Relaxed surfaces of CaSn2P2 (R-3m)

Miller indices refer to the conventional cell with roughly a = 4.0 Å, c = 25.6 Å. A slab's termination, or an adsorbate's site, needn't be the most stable one. Unless it was free, the lattice is the bulk crystal's, which may come from another functional.

A (01-12) slab (5 Ca, 10 P and 10 Sn atoms), relaxed in r2SCAN+rVV10:
25
Lattice="4.0423 0 0 0 8.8708 0 0 0 31.3936" pbc="T T F"
Sn 0 1.811 7.726
P 2.021 0.223 8.395
Ca 0 7.069 9.05
P 2.021 5.092 9.623
Sn 0 3.557 10.264
Sn 2.021 0.864 10.951
P 0 8.152 11.732
Ca 2.021 6.093 12.329
P 0 4.036 12.942
Sn 2.021 2.473 13.735
Sn 0 8.802 14.295
P 2.021 7.203 15.077
Ca 0 5.187 15.697
P 2.021 3.171 16.317
Sn 0 1.572 17.098
Sn 2.021 7.9 17.658
P 0 6.337 18.452
Ca 2.021 4.281 19.064
P 0 2.222 19.661
Sn 2.021 0.639 20.442
Sn 0 6.816 21.13
P 2.021 5.281 21.77
Ca 0 3.304 22.344
P 2.021 1.28 22.998
Sn 0 8.563 23.668

A (0001) slab (2 Ca, 4 P and 4 Sn atoms), relaxed in r2SCAN+rVV10:
10
Lattice="4.0423 0 0 -2.0211 3.5007 0 0 0 29.8086" pbc="T T F"
Sn 0 0 7.452
P 2.021 1.167 8.839
Ca 0 2.334 10.618
P 0 0 12.408
Sn 2.021 1.167 13.742
Sn 0 2.334 16.066
P 0 0 17.401
Ca 2.021 1.167 19.19
P 0 2.334 20.97
Sn 0 0 22.356

A (0 1 -1 11) slab (6 Ca, 12 P and 12 Sn atoms), relaxed in r2SCAN+rVV10:
30
Lattice="4.0423 0 0 2.0211 15.4274 0 0 0 27.3244" pbc="T T F"
Sn 4.042 2.977 7.543
P 2.021 4.606 8.13
Ca 4.042 6.386 8.897
Sn 2.021 0.031 9.42
P 2.021 8.391 9.703
P 4.042 1.702 9.99
Sn 4.042 10.046 10.107
Ca 2.021 3.605 10.778
Sn 2.021 12.7 11.264
P 4.042 5.593 11.778
P 4.042 14.353 11.87
Sn 2.021 7.315 12.078
Ca 4.042 0.836 12.73
Sn 4.042 9.788 13.189
P 2.021 11.447 13.636
P 2.021 2.796 13.688
Sn 4.042 4.456 14.135
Ca 4.042 13.407 14.595
Sn 2.021 6.928 15.247
P 4.042 8.65 15.546
P 2.021 15.317 15.455
Sn 2.021 1.543 16.06
Ca 2.021 10.638 16.546
Sn 4.042 4.197 17.217
P 4.042 12.541 17.335
P 2.021 5.852 17.621
Sn 2.021 14.212 17.904
Ca 4.042 7.857 18.427
P 2.021 9.637 19.195
Sn 4.042 11.266 19.781

A (01-15) slab (6 Ca, 12 P and 12 Sn atoms), relaxed in r2SCAN+rVV10:
30
Lattice="4.0423 0 0 2.0211 10.3579 0 0 0 29.8296" pbc="T T F"
Sn 2.021 6.231 7.583
P 4.042 0.412 7.75
Ca 2.021 2.408 7.802
P 4.042 4.53 7.849
Sn 4.042 9.079 7.824
Sn 4.042 4.313 10.451
Ca 4.042 0.445 10.59
P 4.042 8.692 10.576
P 2.021 2.584 10.717
Sn 2.021 6.981 10.658
Sn 2.021 2.389 13.339
P 2.021 6.725 13.356
Ca 4.042 8.866 13.48
P 4.042 0.627 13.571
Sn 4.042 4.977 13.605
Sn 4.042 0.462 16.225
P 4.042 4.812 16.259
Ca 2.021 6.931 16.349
Sn 2.021 3.05 16.491
P 4.042 9.071 16.474
P 2.021 2.854 19.112
Ca 4.042 4.994 19.239
Sn 4.042 8.816 19.172
P 2.021 7.105 19.253
Sn 4.042 1.126 19.379
P 4.042 0.909 21.98
Ca 2.021 3.031 22.028
Sn 2.021 6.718 22.005
P 4.042 5.027 22.079
Sn 4.042 9.566 22.246

A (01-18) slab (6 Ca, 12 P and 12 Sn atoms), relaxed in r2SCAN+rVV10:
30
Lattice="4.0423 0 0 0 12.6645 0 0 0 28.2865" pbc="T T F"
Sn 0 3.666 7.54
P 2.021 5.362 7.844
Ca 0 7.272 8.307
P 2.021 9.378 8.822
Sn 0 11.085 8.909
Sn 2.021 1.116 9.847
P 0 2.825 10.186
Ca 2.021 4.825 10.627
P 0 6.894 11.237
Sn 2.021 8.634 11.32
Sn 0 11.2 12.098
P 2.021 0.253 12.389
Ca 0 2.318 12.997
P 2.021 4.377 13.656
Sn 0 6.139 13.76
Sn 2.021 8.63 14.527
P 0 10.393 14.631
Ca 2.021 12.452 15.29
P 0 1.853 15.897
Sn 2.021 3.57 16.189
Sn 0 6.136 16.967
P 2.021 7.876 17.049
Ca 0 9.945 17.659
P 2.021 11.945 18.101
Sn 0 0.99 18.44
Sn 2.021 3.685 19.378
P 0 5.392 19.465
Ca 2.021 7.497 19.979
P 0 9.408 20.443
Sn 2.021 11.104 20.747

A (0 2 -2 13) slab (8 Ca, 16 P and 16 Sn atoms), relaxed in r2SCAN+rVV10 with the first 16 atoms held:
40
Lattice="4.0423 0 0 2.0211 22.8714 0 0 0 24.8287" pbc="T T F"
Ca 2.021 5.631 10.449
P 4.042 7.738 10.758
Sn 2.021 9.51 10.769
Sn 4.042 12.026 11.44
P 2.021 13.799 11.451
Ca 4.042 15.906 11.759
P 2.021 18.013 12.068
Sn 4.042 19.785 12.079
Sn 2.021 22.301 12.75
P 2.021 1.202 12.761
Ca 4.042 3.309 13.069
P 2.021 5.416 13.378
Sn 4.042 7.188 13.389
Sn 2.021 9.705 14.06
P 4.042 11.477 14.071
Ca 2.021 13.584 14.379
Sn 4.042 4.176 7.478
P 2.021 5.9 7.609
Ca 4.042 7.845 7.859
P 2.021 10.022 8.207
Sn 4.042 11.729 8.392
Sn 2.021 14.539 8.78
P 4.042 16.218 8.902
Ca 2.021 18.203 9.2
P 4.042 20.336 9.54
Sn 2.021 22.059 9.614
Sn 2.021 1.826 10.124
P 4.042 3.562 10.189
P 4.042 15.653 14.64
Sn 2.021 17.388 14.705
Sn 4.042 20.028 15.215
P 2.021 21.75 15.289
Ca 2.021 1.012 15.629
P 4.042 2.996 15.926
Sn 2.021 4.676 16.049
Sn 4.042 7.486 16.437
P 2.021 9.193 16.621
Ca 4.042 11.369 16.97
P 2.021 13.315 17.22
Sn 4.042 15.039 17.351
